Relaxed crystal structures

LiBe2InTe4 (I-42m), relaxed in HSE06:
{"group": "I-42m", "cell": {"a": 5.921, "c": 12.344}, "sites": [["Li", "2a", 0, 0, 0], ["In", "2b", 0, 0, 0.5], ["Be", "4d", 0, 0.5, 0.25], ["Te", "8i", 0.2407, 0.2407, 0.1418]]}

AgBe2InTe4 (I-42m), relaxed in HSE06:
{"group": "I-42m", "cell": {"a": 5.993, "c": 12.385}, "sites": [["Ag", "2a", 0, 0, 0], ["In", "2b", 0, 0, 0.5], ["Be", "4d", 0, 0.5, 0.25], ["Te", "8i", 0.2474, 0.2474, 0.1442]]}

CuBe2InSe4 (I-42m), relaxed in HSE06:
{"group": "I-42m", "cell": {"a": 5.435, "c": 11.222}, "sites": [["Cu", "2a", 0, 0, 0], ["In", "2b", 0, 0, 0.5], ["Be", "4d", 0, 0.5, 0.25], ["Se", "8i", 0.2372, 0.2372, 0.1421]]}

LiZn2InTe4 (Cmcm), relaxed in r2SCAN:
{"group": "Cmcm", "cell": {"a": 10.637, "b": 10.939, "c": 8.899}, "sites": [["In", "4c", 0, 0.1747, 0.25], ["Li", "4c", 0, 0.8316, 0.25], ["Zn", "8e", 0.331, 0, 0], ["Te", "8g", 0.1962, 0.9975, 0.25], ["Te", "8f", 0, 0.3184, 0.9928]]}

InAl3SbAs3 (R3m), relaxed in r2SCAN:
{"group": "R3m", "cell": {"a": 8.36, "c": 10.197}, "sites": [["In", "3a", 0, 0, 0.982], ["Sb", "3a", 0, 0, 0.2502], ["Al", "9b", 0.1729, 0.8271, 0.3259], ["As", "9b", 0.1599, 0.8401, 0.5702]]}

NaLiZn4In2Te8 (P-42m), relaxed in HSE06:
{"group": "P-42m", "cell": {"a": 6.363, "c": 12.672}, "sites": [["Li", "1a", 0, 0, 0], ["Na", "1b", 0.5, 0.5, 0.5], ["In", "1c", 0, 0, 0.5], ["In", "1d", 0.5, 0.5, 0], ["Zn", "4m", 0, 0.5, 0.2442], ["Te", "4n", 0.2472, 0.2472, 0.1281], ["Te", "4n", 0.7582, 0.7582, 0.6402]]}

NaLiZn4In2Te8 (P-4), relaxed in HSE06:
{"group": "P-4", "cell": {"a": 6.357, "c": 12.675}, "sites": [["Li", "1a", 0, 0, 0], ["Na", "1d", 0.5, 0.5, 0.5], ["Zn", "1b", 0, 0, 0.5], ["Zn", "1c", 0.5, 0.5, 0], ["Zn", "2g", 0, 0.5, 0.2433], ["In", "2g", 0, 0.5, 0.7554], ["Te", "4h", 0.2478, 0.2647, 0.1187], ["Te", "4h", 0.7581, 0.7769, 0.6318]]}

NaLiZn4In2Te8 (Pm), relaxed in HSE06:
{"group": "Pm", "cell": {"a": 7.787, "b": 8.972, "c": 7.37, "beta": 90.1}, "sites": [["Na", "1a", 0.842, 0, 0], ["Li", "1b", 0.1601, 0.5, 0.4963], ["In", "1a", 0.1766, 0, 0.4953], ["In", "1b", 0.8227, 0.5, 0.995], ["Zn", "2c", 0.3338, 0.2578, 0.9959], ["Zn", "2c", 0.6578, 0.2548, 0.4941], ["Te", "1a", 0.8244, 0, 0.404], ["Te", "1b", 0.1652, 0.5, 0.8742], ["Te", "1a", 0.2031, 0, 0.8746], ["Te", "1b", 0.821, 0.5, 0.3774], ["Te", "2c", 0.3381, 0.2565, 0.3597], ["Te", "2c", 0.6464, 0.2567, 0.8563]]}
